Relaxed point defects in PtGe2 (P21/c)

Each is one defect in a periodic cell, named by the atoms that it adds and removes. Nearby atoms may have rearranged, and its site needn't be the most stable one. Unless it was free, the lattice is the bulk crystal's, which may come from another functional.

P in place of one Pt atom (Ge48PPt23), relaxed in r2SCAN:
72
Lattice="7.258 -6.2077 6.2608 7.258 6.2077 6.2608 12.3362 0 25.1073" pbc="T T T"
Pt 4.969 0.01 4.579
Ge 4.142 -2.326 5.234
Ge 4.9 0.778 6.944
Ge 6.665 -2.297 6.996
Ge 6.648 3.924 6.987
Ge 7.303 0.801 8.638
Ge 9.066 -2.297 8.826
Ge 9.115 3.759 8.77
Pt 6.752 -3.114 9.371
Pt 6.738 3.129 9.384
Ge 6.137 -0.796 10.153
Ge 9.788 0.809 10.442
Pt 12.102 0.007 10.716
Ge 9.936 -5.371 10.83
Pt 9.04 3.129 11.147
Pt 9.034 -3.098 11.163
Ge 11.38 -2.304 11.492
Ge 8.519 -0.765 11.928
Pt 14.379 0.012 12.438
Pt 6.173 -0.007 12.542
Ge 12.05 0.78 13.085
Ge 9.307 -3.875 13.628
Ge 9.295 2.338 13.602
Pt 11.651 3.107 13.937
Pt 11.649 -3.091 13.957
Pt 8.491 0.012 14.29
Ge 10.824 -0.785 14.634
Ge 14.528 0.791 14.767
Ge 11.63 -3.891 16.3
Ge 11.633 2.329 16.294
Ge 13.443 -0.775 16.414
Ge 8.769 0.796 16.736
Pt 11.124 -0.001 17.061
Ge 10.303 -2.333 17.769
Ge 14 -3.898 18.033
Ge 13.988 2.31 18.031
Ge 15.747 -0.825 18.237
Pt 13.429 0.004 18.804
Ge 11.072 0.769 19.429
Ge 12.852 -2.311 19.556
Ge 12.854 3.893 19.558
Pt 15.753 0.007 20.581
Ge 18.11 -0.787 20.926
Ge 13.46 0.801 21.187
Ge 15.24 -2.317 21.349
Ge 15.238 3.892 21.35
Pt 12.882 -3.096 21.942
Pt 12.894 3.11 21.947
Ge 12.237 -0.785 22.664
Ge 16.005 0.761 23.047
Pt 18.364 -0.009 23.352
Pt 15.187 -3.087 23.713
Pt 15.186 3.081 23.712
Ge 17.542 -2.314 24.035
Ge 14.56 -0.755 24.506
Ge 18.34 0.76 25.708
Ge 15.516 -3.932 26.093
Ge 15.504 2.48 26.13
Pt 17.826 -3.109 26.48
Pt 17.84 3.083 26.493
P 14.927 -0.135 26.838
Ge 17.015 5.415 27.136
Ge 17.196 -0.798 27.298
Ge 20.725 0.803 27.449
Ge 17.77 -3.883 28.834
Ge 17.795 2.343 28.875
Ge 19.598 -0.784 28.985
Ge 20.118 -3.906 30.578
Ge 20.154 2.327 30.597
Ge 21.96 -0.776 30.728
Pt 19.596 0.015 31.367
Pt 21.929 -0.008 33.086

P in place of one Ge atom (Ge47PPt24), relaxed in r2SCAN:
72
Lattice="7.258 -6.2077 6.2608 7.258 6.2077 6.2608 12.3362 0 25.1073" pbc="T T T"
Ge 2.614 0.8 4.214
Pt 4.947 0 4.517
Ge 4.122 -2.311 5.216
Ge 4.901 0.773 6.884
Ge 6.67 -2.307 7.012
Ge 6.676 3.886 7.019
Ge 7.286 0.786 8.653
Ge 9.081 -2.323 8.789
Ge 9.075 3.867 8.785
Pt 6.72 3.111 9.399
Ge 6.156 -0.861 10.153
Ge 9.856 0.786 10.454
Pt 12.201 0.004 10.797
Pt 9.045 -3.097 11.146
Pt 9.038 3.106 11.151
Ge 11.386 -2.317 11.484
Ge 8.529 -0.771 11.93
Pt 14.497 0.025 12.596
Ge 12.103 0.788 13.146
Ge 9.301 -3.884 13.597
Ge 9.287 2.331 13.601
Pt 11.642 -3.105 13.933
Pt 11.636 3.112 13.924
Pt 8.48 0.007 14.293
Ge 10.818 -0.792 14.636
P 14.546 0.78 14.879
Pt 13.993 3.017 15.631
Ge 11.622 -3.89 16.294
Ge 11.609 2.321 16.279
Ge 13.438 -0.76 16.368
Ge 8.776 0.786 16.743
Pt 11.132 -0.004 17.059
Ge 10.297 -2.324 17.771
Ge 13.999 -3.902 18.044
Ge 14.014 2.308 18.047
Ge 15.797 -0.771 18.192
Pt 13.44 0.001 18.787
Pt 13.425 6.194 18.801
Ge 11.076 0.775 19.432
Ge 12.846 -2.307 19.568
Ge 12.845 3.889 19.569
Pt 15.742 0.005 20.554
Ge 18.089 -0.777 20.884
Ge 13.454 0.784 21.194
Ge 15.236 -2.318 21.346
Ge 15.239 3.882 21.341
Pt 12.88 -3.089 21.964
Pt 12.885 3.102 21.954
Ge 12.304 -0.781 22.757
Ge 16.028 0.774 23.004
Pt 18.382 -0.017 23.327
Pt 15.203 -3.096 23.71
Pt 15.207 3.097 23.703
Ge 17.554 -2.327 24.035
Ge 14.702 -0.77 24.521
Ge 18.319 0.764 25.694
Ge 15.474 -3.891 26.148
Ge 15.474 2.33 26.155
Pt 17.81 -3.098 26.485
Pt 17.819 3.103 26.484
Pt 14.569 0.033 26.903
Ge 16.954 -0.773 27.172
Ge 20.704 0.804 27.445
Ge 17.78 -3.874 28.847
Ge 17.781 2.331 28.844
Ge 19.569 -0.792 28.977
Ge 20.166 -3.887 30.6
Ge 20.171 2.308 30.601
Ge 21.961 -0.777 30.748
Pt 19.599 -0.001 31.367
Pt 21.918 0.001 33.111
Ge 24.268 -0.778 33.451
